Relaxed structures: P4/nmm SnO(001) on C2/c BiVO4(010)

2 cells of SnO(001) on 1 of BiVO4(010), with [1-10] along [001]; the film is strained by −4.7% and −4.8% in the plane and +4.5% along its normal. The learned potential PET-MAD placed the film on the substrate, for up to three pairs of terminations. DFT then relaxed up to 6 Å on each side of the interface, with the rest of the substrate held and the rest of the film rigid, and the same atoms of each slab alone.

The interface (8 Bi, 52 O, 20 Sn and 8 V atoms), relaxed in r2SCAN+rVV10:
88
Lattice="5.1104 0 0 0.0016 5.1177 0 0 0 60.48" pbc="T T F"
O 2.017 1.145 6.863
O 0.517 3.979 6.868
V 1.276 0.001 7.805
Bi 3.841 2.563 7.839
O 5.075 0.831 8.711
O 2.606 4.291 8.691
O 5.09 3.321 9.643
O 2.585 1.801 9.65
V 1.279 2.558 10.546
Bi 3.837 5.117 10.548
O 0.594 1.327 11.492
O 1.96 3.794 11.486
O 3.12 1.288 12.594
O 4.547 3.829 12.594
Bi 1.278 0 13.511
V 3.834 2.559 13.516
O 0 1.835 14.432
O 2.557 3.282 14.432
O 2.556 0.724 15.47
O 0.001 4.394 15.47
V 3.833 0 16.386
Bi 1.278 2.559 16.391
O 4.546 1.271 17.308
O 3.121 3.847 17.308
O 1.991 1.271 18.376
O 0.566 3.847 18.376
V 1.278 0 19.298
Bi 3.834 2.559 19.293
O 0.001 0.724 20.214
O 2.556 4.394 20.214
O 2.555 1.835 21.252
O 0.001 3.282 21.252
Bi 3.833 0 22.173
V 1.278 2.559 22.168
O 0.565 1.288 23.09
O 1.992 3.83 23.09
O 3.134 1.318 24.185
O 4.536 3.801 24.182
Bi 1.279 0.002 25.09
V 3.834 2.561 25.123
O 0.01 1.801 26.03
O 2.55 3.323 26.027
O 2.539 0.811 26.987
O 0.016 4.312 26.985
V 3.836 0.008 27.868
Bi 1.275 2.561 27.885
O 4.606 1.151 28.847
O 3.077 3.993 28.859
Sn 2.489 1.326 30.854
Sn 0.095 3.828 30.855
O 3.847 0.019 31.867
O 3.847 2.577 31.97
O 1.292 0.019 32.156
O 1.292 2.577 32.275
Sn 5.059 1.274 33.263
Sn 2.636 3.881 33.263
Sn 2.57 1.298 35.879
Sn 0.016 3.857 35.879
O 1.292 0.018 37.089
O 3.847 0.019 37.091
O 1.293 2.578 37.091
O 3.848 2.577 37.089
Sn 0.016 1.298 38.302
Sn 2.572 3.857 38.302
Sn 2.57 1.298 40.865
Sn 0.016 3.857 40.865
O 1.292 0.018 42.075
O 3.847 0.019 42.076
O 1.293 2.578 42.076
O 3.848 2.577 42.075
Sn 0.016 1.298 43.287
Sn 2.572 3.857 43.287
Sn 2.57 1.298 45.85
Sn 0.016 3.857 45.85
O 1.292 0.018 47.061
O 3.847 0.019 47.062
O 1.293 2.578 47.062
O 3.848 2.577 47.061
Sn 0.016 1.298 48.273
Sn 2.572 3.857 48.273
Sn 2.568 1.307 51.063
Sn 0.014 3.866 51.063
O 1.29 0.028 52.273
O 3.845 0.028 52.274
O 1.291 2.587 52.274
O 3.845 2.586 52.273
Sn 0.014 1.307 53.498
Sn 2.57 3.866 53.498

The strained slab of P4/nmm SnO(001) alone (20 O and 20 Sn atoms), relaxed in r2SCAN+rVV10:
40
Lattice="5.1104 0 0 0.0016 5.1177 0 0 0 36" pbc="T T F"
Sn 2.568 1.303 6.626
Sn 0.014 3.862 6.626
O 1.29 0.024 7.841
O 3.845 0.023 7.842
O 1.291 2.583 7.842
O 3.846 2.583 7.841
Sn 0.013 1.303 9.053
Sn 2.569 3.862 9.054
Sn 2.571 1.296 11.805
Sn 0.016 3.855 11.805
O 1.292 0.015 13.015
O 3.848 0.016 13.016
O 1.293 2.575 13.016
O 3.848 2.574 13.015
Sn 0.017 1.296 14.228
Sn 2.572 3.854 14.228
Sn 2.571 1.296 16.791
Sn 0.016 3.855 16.791
O 1.292 0.015 18.001
O 3.848 0.016 18.002
O 1.293 2.575 18.002
O 3.848 2.574 18.001
Sn 0.017 1.296 19.213
Sn 2.572 3.854 19.213
Sn 2.571 1.296 21.776
Sn 0.016 3.855 21.776
O 1.292 0.015 22.986
O 3.848 0.016 22.988
O 1.293 2.575 22.988
O 3.848 2.574 22.986
Sn 0.017 1.296 24.199
Sn 2.572 3.854 24.199
Sn 2.569 1.305 26.989
Sn 0.015 3.864 26.989
O 1.29 0.025 28.199
O 3.845 0.025 28.2
O 1.291 2.584 28.2
O 3.846 2.584 28.199
Sn 0.014 1.305 29.423
Sn 2.57 3.864 29.423

The interface (8 Bi, 52 O, 20 Sn and 8 V atoms), relaxed in r2SCAN+rVV10:
88
Lattice="5.1104 0 0 0.0016 5.1177 0 0 0 60.48" pbc="T T F"
O 2.406 1.825 6.854
O 0.123 3.327 6.883
V 1.275 2.559 7.809
Bi 3.843 5.098 7.84
O 0.452 1.229 8.695
O 2.111 3.873 8.707
O 3.075 1.259 9.652
O 4.592 3.86 9.652
Bi 1.28 0.001 10.555
V 3.83 2.558 10.551
O 5.068 1.871 11.492
O 2.597 3.245 11.496
O 2.556 0.724 12.583
O 0.001 4.394 12.583
V 3.833 0 13.499
Bi 1.278 2.559 13.504
O 4.546 1.271 14.421
O 3.121 3.847 14.421
O 1.991 1.271 15.489
O 0.566 3.847 15.489
V 1.278 0 16.411
Bi 3.834 2.559 16.406
O 0.001 0.724 17.327
O 2.556 4.394 17.327
O 2.555 1.835 18.365
O 0.001 3.282 18.365
Bi 3.833 0 19.287
V 1.278 2.559 19.282
O 0.565 1.288 20.203
O 1.992 3.83 20.203
O 3.12 1.288 21.271
O 4.547 3.829 21.271
Bi 1.278 0 22.188
V 3.834 2.559 22.193
O 0 1.835 23.109
O 2.557 3.282 23.109
O 2.589 0.707 24.185
O 5.076 4.412 24.185
V 3.832 0.001 25.125
Bi 1.277 2.56 25.092
O 4.588 1.284 26.031
O 3.075 3.836 26.033
O 2.082 1.295 26.998
O 0.469 3.826 26.995
V 1.276 0 27.877
Bi 3.83 2.561 27.894
O 0.139 0.764 28.863
O 2.415 4.348 28.86
Sn 2.584 1.354 30.858
Sn 5.082 3.755 30.858
O 1.279 5.113 31.871
O 3.834 5.112 31.976
O 1.278 2.554 32.157
O 3.833 2.554 32.276
Sn 0.024 1.21 33.266
Sn 2.531 3.898 33.267
Sn 2.555 1.274 35.88
Sn 0.001 3.833 35.88
O 1.278 2.553 37.091
O 3.833 2.552 37.09
O 1.278 5.111 37.09
O 3.834 5.112 37.091
Sn 0.001 1.273 38.302
Sn 2.557 3.832 38.302
Sn 2.555 1.274 40.865
Sn 0.001 3.833 40.865
O 1.278 2.553 42.076
O 3.833 2.552 42.075
O 1.278 5.111 42.075
O 3.834 5.112 42.076
Sn 0.001 1.273 43.288
Sn 2.557 3.832 43.288
Sn 2.555 1.274 45.851
Sn 0.001 3.833 45.851
O 1.278 2.553 47.062
O 3.833 2.552 47.061
O 1.278 5.111 47.061
O 3.834 5.112 47.062
Sn 0.001 1.273 48.273
Sn 2.557 3.832 48.273
Sn 2.554 1.283 51.063
Sn 5.11 3.841 51.063
O 1.275 0.003 52.273
O 3.83 0.003 52.274
O 1.276 2.562 52.274
O 3.831 2.562 52.273
Sn 5.109 1.282 53.498
Sn 2.555 3.841 53.498
